Relaxed structures: In0.625Ga0.375As/In0.5625Al0.375Ga0.0625As0.3125P0.6875 on InP(001)

Each layer is strained to the substrate's lattice, and an alloy is one quasirandom cell.

Bulk In0.5625Al0.375Ga0.0625As0.3125P0.6875, strained in its (001) plane (6 Al, 5 As, 1 Ga, 9 In and 11 P atoms), relaxed in r2SCAN+rVV10:
32
Lattice="8.3226 0 0 0 8.3226 0 0 0 11.2202" pbc="T T T"
Ga 8.282 0.001 0.816
In 4.2 4.2 0.768
In 8.293 4.151 0.813
In 4.202 8.283 0.758
P 1.984 8.212 2.115
P 2.086 4.275 2.197
P 6.338 8.322 2.226
P 6.242 4.165 2.308
In 2.063 2.069 3.5
Al 6.244 2.07 3.49
Al 2.033 6.253 3.504
Al 6.28 6.256 3.508
P 4.163 6.252 4.663
P 4.274 2.081 4.78
P 8.309 6.235 4.86
As 8.195 2.092 4.985
In 4.241 4.2 6.206
Al 8.285 8.245 6.215
In 4.203 8.295 6.173
Al 8.249 4.245 6.264
As 1.997 0.003 7.566
As 1.991 4.156 7.594
P 6.343 4.271 7.712
As 6.33 8.212 7.691
In 6.292 2.103 9.132
Al 6.241 6.213 9.104
In 2.086 6.255 9.135
In 2.034 2.062 9.166
P 4.281 6.234 10.447
P 4.17 2.086 10.558
As 8.208 6.332 10.576
P 8.315 1.978 10.694

A superlattice of the two layers (9 Al, 30 As, 9 Ga, 30 In and 18 P atoms), relaxed in r2SCAN:
96
Lattice="8.3226 0 0 0 8.3226 0 0 0 34.7354" pbc="T T T"
Ga 4.178 4.19 0.609
In 0.008 4.232 0.716
In 0.002 8.252 0.731
In 4.175 8.297 0.696
As 2.225 4.176 2.121
As 6.117 4.198 2.115
As 2.098 8.313 2.274
As 6.239 8.298 2.273
In 6.203 2.134 3.721
In 2.131 2.129 3.769
In 2.145 6.197 3.794
In 6.189 6.197 3.783
As 8.303 2.194 5.269
As 8.313 6.132 5.286
As 4.193 2.082 5.393
As 4.183 6.242 5.435
In 8.282 0.005 6.736
Ga 8.282 4.159 6.725
Ga 4.203 0.009 6.769
Ga 4.192 4.153 6.754
As 2.072 4.158 8.008
As 2.184 0.004 8.125
As 6.237 4.159 8.175
As 6.137 0.002 8.293
In 2.117 2.124 9.621
Ga 6.199 2.123 9.617
In 2.117 6.198 9.619
Ga 6.199 6.2 9.617
As 8.22 2.087 10.997
As 8.22 6.235 11.004
As 4.258 2.203 11.136
As 4.259 6.119 11.141
In 4.198 0.004 12.57
In 8.275 0.005 12.559
Ga 4.214 4.157 12.639
In 8.289 4.156 12.578
As 2.16 4.155 14.036
As 2.072 0.006 14.075
As 6.177 4.145 14.125
As 6.24 0.016 14.163
In 2.071 6.241 15.639
In 2.077 2.081 15.66
In 6.243 2.08 15.737
In 6.248 6.242 15.677
As 4.155 6.24 17.195
As 0.001 6.332 17.248
As 0.021 1.986 17.296
As 4.137 2.085 17.262
In 8.312 4.18 18.736
Ga 8.316 8.298 18.742
In 4.167 4.193 18.79
In 4.162 8.293 18.784
P 1.957 8.219 20.124
P 6.263 4.171 20.25
P 2.055 4.268 20.201
P 6.358 8.313 20.159
Al 6.259 2.068 21.43
In 2.04 2.071 21.503
Al 2.022 6.251 21.491
Al 6.286 6.256 21.463
P 4.169 6.254 22.621
P 4.284 2.08 22.725
P 8.298 6.235 22.834
As 8.175 2.091 22.967
In 4.211 8.299 24.131
In 4.245 4.197 24.161
Al 8.242 4.246 24.229
Al 8.279 8.243 24.179
As 1.996 0.003 25.518
As 1.989 4.153 25.548
P 6.345 4.27 25.674
As 6.333 8.211 25.653
In 2.022 2.059 27.123
In 6.3 2.1 27.087
Al 6.246 6.211 27.058
In 2.072 6.255 27.088
P 4.28 6.232 28.372
P 4.171 2.087 28.488
As 8.201 6.335 28.549
P 8.31 1.975 28.671
In 4.206 4.202 29.906
In 4.21 8.281 29.891
Ga 8.274 0.001 30.028
In 8.287 4.153 30.007
P 2.113 4.279 31.342
P 2.025 8.203 31.268
P 6.29 8.321 31.421
P 6.214 4.163 31.479
In 2.139 2.068 32.624
Al 6.189 2.081 32.678
Al 2.09 6.248 32.658
Al 6.237 6.243 32.696
P 0.013 6.247 33.895
As 8.24 2.075 33.997
P 4.156 6.181 33.953
P 4.254 2.151 34.059
